Relaxed point defects in MgCdTe2 (P-4m2)

Each is one defect in a periodic cell, named by the atoms that it adds and removes. Nearby atoms may have rearranged, and its site needn't be the most stable one. Unless it was free, the lattice is the bulk crystal's, which may come from another functional.

One interstitial Ag atom (AgCd12Mg12Te24), relaxed in r2SCAN+rVV10 with the lattice free:
49
Lattice="9.2295 -0.0001 -0.0007 -0.0002 9.2021 0.0001 -13.8455 -13.8028 19.4113" pbc="T T T"
Mg 4.641 4.606 -0.002
Mg 9.215 4.603 -0.001
Mg 4.639 9.187 -0.002
Mg 9.216 9.189 -0.001
Ag 2.307 2.292 0.085
Te -0.136 2.296 1.626
Te 4.755 2.296 1.622
Te 0.009 6.896 1.589
Te 4.618 6.896 1.589
Cd 2.313 -2.305 3.248
Cd 2.31 2.298 3.161
Cd -2.301 6.898 3.224
Cd -2.307 2.295 3.5
Te 2.312 0.021 4.857
Te 2.311 4.573 4.858
Te -2.303 -0.081 4.984
Te -2.303 4.672 4.982
Mg 0.038 -4.602 6.492
Mg 4.585 -4.603 6.491
Mg 0.04 -0.007 6.492
Mg 4.584 -0.007 6.491
Te -4.629 -2.305 8.062
Te 0.024 -2.305 8.063
Te -4.618 2.296 8.061
Te 0.013 2.296 8.061
Cd -6.917 -6.906 9.716
Cd -6.917 -2.305 9.712
Cd -2.302 -2.305 9.68
Cd -2.302 2.296 9.698
Te -2.302 -4.599 11.344
Te -2.302 -0.011 11.345
Te -6.917 -4.597 11.356
Te -6.917 -0.013 11.356
Mg -4.608 -4.582 12.912
Mg 0.005 -4.583 12.911
Mg -4.608 -0.029 12.913
Mg 0.005 -0.028 12.911
Te -9.165 -6.907 14.452
Te -4.667 -6.906 14.451
Te -9.238 -2.306 14.534
Te -4.595 -2.306 14.534
Cd -2.301 -6.908 15.962
Cd -11.53 -11.509 16.196
Cd -6.915 -6.905 16.174
Cd -6.917 -2.305 16.151
Te -6.917 -9.208 17.813
Te -11.533 -9.125 17.8
Te -11.533 -4.691 17.799
Te -6.918 -4.603 17.814

One interstitial Li atom (Cd16LiMg16Te32), relaxed in r2SCAN+rVV10 with the lattice free:
65
Lattice="-9.2106 -9.2106 0 -9.2106 9.2106 0 27.6319 0 -12.9302" pbc="T T T"
Mg 13.82 -4.61 -12.926
Mg 13.823 -0.004 -12.919
Mg 23.033 -0.004 -12.919
Mg 13.825 4.601 -12.926
Mg 18.428 4.601 -12.908
Te 13.8 -6.91 -11.349
Te 9.217 -2.296 -11.34
Te 13.8 -2.31 -11.349
Te 18.428 -2.348 -11.336
Te 9.217 2.34 -11.336
Te 13.845 2.301 -11.349
Te 18.428 2.287 -11.34
Te 13.845 6.901 -11.349
Cd 11.51 -6.902 -9.682
Cd 6.925 -2.318 -9.682
Cd 11.51 -2.318 -9.682
Cd 16.058 -2.24 -9.682
Cd 6.848 2.231 -9.682
Cd 11.587 2.231 -9.682
Cd 16.136 2.309 -9.682
Li 9.217 4.601 -9.682
Cd 11.587 6.971 -9.682
Te 6.903 -4.61 -8.025
Te 11.532 -4.61 -8.025
Te 2.307 0.018 -8.016
Te 6.917 -0.027 -8.016
Te 11.517 -0.027 -8.016
Te 16.128 0.018 -8.016
Te 6.956 4.601 -8.029
Te 11.479 4.601 -8.029
Mg 0.007 4.601 -6.457
Mg 4.621 -4.61 -6.432
Mg -4.598 -0.004 -6.445
Mg 0.007 -0.002 -6.439
Mg 4.612 -0.004 -6.445
Mg 9.217 -0.007 -6.439
Mg 4.604 4.601 -6.432
Mg 0.007 -4.61 -6.315
Te -4.573 -2.306 -4.877
Te 4.587 -2.306 -4.877
Te -4.624 2.297 -4.877
Te 0.007 2.303 -4.881
Te 4.637 2.297 -4.877
Te 0.007 6.898 -4.881
Te 0.007 -6.94 -4.835
Te 0.007 -2.279 -4.835
Cd -2.298 -6.921 -3.185
Cd -6.892 -2.305 -3.25
Cd -2.298 -2.298 -3.185
Cd 2.312 -2.298 -3.185
Cd -6.899 2.289 -3.185
Cd -2.305 2.296 -3.25
Cd 2.318 2.296 -3.25
Cd -2.305 6.906 -3.25
Te -6.873 -4.61 -1.6
Te -2.291 -4.61 -1.554
Te -11.508 -0.03 -1.558
Te -6.9 -0.03 -1.558
Te -2.297 0.021 -1.558
Te 2.311 0.021 -1.558
Te -6.906 4.601 -1.554
Te -2.324 4.601 -1.6
Mg -9.204 -4.61 -0.12
Mg -9.204 0.004 -0.003
Mg -9.204 9.198 -0.003

One interstitial N atom (Cd16Mg16NTe32, net moment 1 μB), relaxed in r2SCAN+rVV10 with the lattice free:
65
Lattice="-9.1341 -9.1795 0.0184 -9.1341 9.1796 0.0184 -27.3764 0.0001 -12.9506" pbc="T T T"
Mg -41.037 -4.571 -12.9
Mg -36.493 -4.574 -12.925
Mg -31.903 -4.573 -12.919
Mg -31.96 0.018 -12.932
Mg -36.493 4.61 -12.925
Mg -41.383 0.018 -12.802
Mg -27.067 0.018 -12.748
Te -36.492 -2.267 -11.36
Te -36.492 2.303 -11.36
Te -31.942 -6.834 -11.311
Te -31.967 -2.276 -11.345
Te -27.368 -2.335 -11.302
Te -31.967 2.312 -11.345
Te -27.368 2.371 -11.302
Te -31.942 6.869 -11.311
Cd -29.629 -6.88 -9.707
Cd -34.231 -2.293 -9.659
Cd -29.681 -2.274 -9.697
Cd -25.08 -2.312 -9.658
Cd -34.231 2.329 -9.659
Cd -29.681 2.31 -9.697
Cd -25.079 2.348 -9.658
Cd -29.629 6.916 -9.707
Te -29.652 -4.582 -8.067
Te -20.53 0.018 -8.056
Te -29.652 4.618 -8.067
Te -25.089 -4.584 -7.982
Te -34.23 0.018 -8.024
Te -29.636 0.018 -8.046
Te -25.081 0.018 -8.035
Te -25.089 4.62 -7.982
Mg -18.274 -4.616 -6.461
Mg -22.76 -4.496 -6.461
Mg -31.928 0.018 -6.474
Mg -18.245 0.018 -6.476
Mg -22.76 4.531 -6.461
Mg -27.408 -4.528 -6.443
Mg -27.359 0.018 -6.433
Mg -22.804 0.018 -6.434
Te -13.552 -2.312 -4.976
Te -13.552 2.347 -4.976
Te -18.291 -2.302 -4.914
Te -18.291 2.338 -4.914
Te -18.243 -6.885 -4.838
Te -22.763 -2.248 -4.809
Te -22.763 2.284 -4.809
Te -18.243 6.92 -4.838
Cd -15.868 -2.527 -3.464
Cd -15.868 2.562 -3.464
Cd -15.937 -6.888 -3.202
Cd -11.376 -2.247 -3.158
Cd -11.376 2.282 -3.158
Cd -15.937 6.923 -3.202
Cd -20.484 -2.185 -3.1
Cd -20.484 2.22 -3.1
Te -16.49 0.018 -2.262
Te -15.949 -4.569 -1.557
Te -11.393 -4.581 -1.566
Te -15.949 4.605 -1.557
Te -11.393 4.617 -1.566
Te -11.635 0.018 -1.487
Te -6.902 0.018 -1.548
Te -20.45 0.018 -1.349
N -15.972 0.018 -0.3
Mg -9.244 0.018 -0.002

One interstitial B atom (BCd16Mg16Te32, net moment 1 μB), relaxed in r2SCAN+rVV10 with the lattice free:
65
Lattice="-9.1348 -9.2024 0 -9.1348 9.2024 0 27.4043 -0.0001 -13.0522" pbc="T T T"
Mg 13.73 -4.639 -12.975
Mg 13.696 0.047 -12.975
Mg 18.281 0.024 -13.008
Mg 22.865 0.047 -12.975
Mg 13.696 4.563 -12.975
Mg 18.281 4.586 -13.008
Te 18.281 -6.897 -12.565
Te 9.146 -2.309 -11.411
Te 13.713 -2.296 -11.447
Te 18.281 -2.283 -11.411
Te 18.281 2.305 -11.42
Te 13.713 6.906 -11.447
Te 13.883 -6.897 -11.339
Te 13.543 2.305 -11.339
B 9.146 2.305 -10.466
Cd 11.496 -6.897 -9.82
Cd 15.93 2.305 -9.82
Cd 6.832 -2.296 -9.748
Cd 11.46 -2.296 -9.748
Cd 15.967 -2.297 -9.748
Cd 11.46 6.906 -9.748
Cd 7.077 2.305 -9.549
Cd 11.215 2.305 -9.549
Te 6.888 -4.618 -8.13
Te 11.404 -4.618 -8.13
Te 2.269 0.026 -8.13
Te 16.022 0.026 -8.13
Te 6.834 -0.067 -8.022
Te 11.458 -0.067 -8.022
Te 6.834 4.677 -8.022
Te 11.458 4.677 -8.022
Mg 0.011 -4.565 -6.472
Mg 4.637 -4.616 -6.504
Mg -4.498 0.024 -6.504
Mg 0.011 0.001 -6.494
Mg 4.52 0.024 -6.504
Mg 9.146 -0.028 -6.472
Mg 0.011 4.609 -6.494
Mg 4.52 4.586 -6.504
Te -4.556 -2.296 -4.978
Te 4.579 -2.296 -4.978
Te 0.011 -6.897 -4.917
Te 0.011 -2.287 -4.878
Te -4.562 2.305 -4.903
Te 0.011 2.305 -4.904
Te 4.584 2.305 -4.903
Te 0.011 6.897 -4.878
Cd -2.325 -2.399 -3.286
Cd 2.348 -2.399 -3.286
Cd -6.787 -2.193 -3.286
Cd -2.325 7.009 -3.286
Cd -2.26 -6.897 -3.232
Cd -6.852 2.305 -3.232
Cd -2.271 2.305 -3.238
Cd 2.293 2.305 -3.238
Te -6.742 -4.519 -1.686
Te -2.37 -0.073 -1.686
Te 2.393 -0.073 -1.686
Te -2.37 4.683 -1.686
Te -2.285 -4.623 -1.544
Te -11.419 0.031 -1.544
Te -6.828 0.031 -1.544
Te -6.828 4.579 -1.544
Mg -9.124 -4.215 -0.325
Mg 0.011 -0.378 -0.325

One interstitial Ni atom (Cd16Mg16NiTe32), relaxed in r2SCAN+rVV10 with the lattice free:
65
Lattice="-9.1561 -9.1909 -0.0371 -9.1561 9.1909 0.0371 0 27.5206 -12.815" pbc="T T T"
Mg -9.161 22.95 -12.799
Mg -4.569 22.95 -12.799
Mg -9.174 27.533 -12.8
Mg -4.556 27.533 -12.8
Ni -6.865 21.414 -12.08
Te -9.174 20.592 -11.368
Te -4.555 20.592 -11.368
Te -9.149 16.018 -11.305
Te -13.696 20.631 -11.25
Te -13.737 25.209 -11.268
Te -9.162 25.243 -11.232
Te -4.567 25.243 -11.233
Te -9.189 29.821 -11.213
Cd -11.425 16.069 -9.641
Cd -6.865 16.062 -9.646
Cd -16.021 20.639 -9.633
Cd -11.411 20.676 -9.569
Cd -6.865 20.688 -9.594
Cd -2.318 20.676 -9.569
Cd -6.865 25.213 -9.594
Cd -11.461 25.26 -9.604
Te -6.865 13.749 -8.018
Te -11.448 13.778 -7.981
Te -16.021 18.339 -7.991
Te -11.41 18.347 -7.969
Te -2.319 18.347 -7.969
Te -6.865 18.366 -8.002
Te -11.438 22.969 -7.944
Te -6.865 22.953 -7.911
Mg -9.159 9.158 -6.452
Mg -9.156 4.562 -6.423
Mg -13.729 13.753 -6.386
Mg -9.14 13.756 -6.417
Mg -4.59 13.756 -6.417
Mg -13.726 18.349 -6.415
Mg -9.126 18.338 -6.373
Mg -4.603 18.338 -6.373
Te -9.155 2.254 -4.87
Te -9.165 6.866 -4.872
Te -4.565 6.866 -4.872
Te -9.166 11.449 -4.865
Te -4.564 11.449 -4.865
Te -13.773 6.839 -4.839
Te -13.73 11.444 -4.832
Te -9.112 16.03 -4.802
Cd -6.865 2.247 -3.219
Cd -11.451 2.285 -3.217
Cd -6.865 6.819 -3.234
Cd -11.455 6.867 -3.225
Cd -2.274 6.867 -3.225
Cd -6.865 11.409 -3.236
Cd -11.435 11.476 -3.18
Cd -16.021 6.835 -3.11
Te -11.43 -0.033 -1.609
Te -6.865 4.54 -1.565
Te -11.458 4.582 -1.574
Te -2.271 4.582 -1.574
Te -6.865 9.116 -1.6
Te -11.455 9.158 -1.572
Te -6.865 -0.035 -1.545
Te -16.021 4.433 -1.501
Mg -13.739 -0.043 -0.063
Mg -9.167 4.582 0.006
Mg -4.563 4.582 0.006
Mg -9.147 9.148 -0.026

One interstitial O atom (Cd16Mg16OTe32), relaxed in r2SCAN+rVV10 with the lattice free:
65
Lattice="-9.1129 -9.1819 -0.0104 -9.1129 9.182 -0.0104 27.324 -0.0001 -12.9792" pbc="T T T"
Mg 9.065 -0.007 -12.971
Mg 13.654 -0.003 -12.98
Mg 18.178 -0.002 -12.961
Mg 22.767 -0.006 -12.97
Mg 18.58 -4.595 -12.833
Mg 22.376 -4.595 -12.816
Te 13.647 -6.878 -11.421
Te 9.12 -2.306 -11.404
Te 13.647 -2.312 -11.421
Te 18.221 -2.267 -11.353
Te 9.109 2.258 -11.364
Te 13.636 2.255 -11.364
Te 18.233 2.297 -11.394
Te 13.636 6.919 -11.364
Cd 6.833 -2.317 -9.759
Cd 6.797 2.306 -9.754
Cd 11.386 -6.904 -9.721
Cd 11.386 -2.287 -9.721
Cd 15.91 -2.314 -9.744
Cd 11.373 2.248 -9.683
Cd 15.946 2.308 -9.749
Cd 11.373 6.925 -9.683
Te 6.804 -4.595 -8.092
Te 11.382 -4.595 -8.086
Te 6.812 -0.003 -8.131
Te 15.925 -0.005 -8.121
Te 6.832 4.587 -8.09
Te 11.374 4.587 -8.071
Te 2.268 0.015 -8.03
Te 11.381 -0.023 -8.02
Mg -0.011 -4.595 -6.475
Mg 4.533 -4.595 -6.474
Mg 9.094 -4.595 -6.514
Mg -0.062 -0.074 -6.509
Mg -4.53 0.035 -6.496
Mg 4.583 -0.044 -6.485
Mg 9.051 0.065 -6.499
Mg 4.548 4.587 -6.511
Te -4.526 -2.282 -4.956
Te -0.107 2.252 -4.996
Te -0.107 6.921 -4.996
Te -0.059 -6.865 -4.859
Te -0.059 -2.326 -4.859
Te 4.56 -2.317 -4.864
Te -4.553 2.309 -4.874
Te 4.587 2.273 -4.945
Cd -6.919 -2.043 -3.449
Cd 2.194 2.034 -3.439
Cd 2.249 -2.332 -3.237
Cd -6.863 2.323 -3.247
Cd -2.28 2.329 -3.18
Cd -2.28 6.844 -3.18
Cd -2.334 -6.795 -3.146
Cd -2.334 -2.396 -3.146
Te -6.426 -4.595 -2.29
Te -11.404 0.005 -1.605
Te -6.858 0.021 -1.582
Te -2.291 -0.014 -1.594
Te 2.255 -0.03 -1.572
Te -6.775 4.587 -1.564
Te -2.01 4.587 -1.497
Te -2.407 -4.595 -1.393
O -6.871 -4.595 -0.321
Mg -13.533 -4.595 -0.04
Mg -9.107 4.587 -0.011
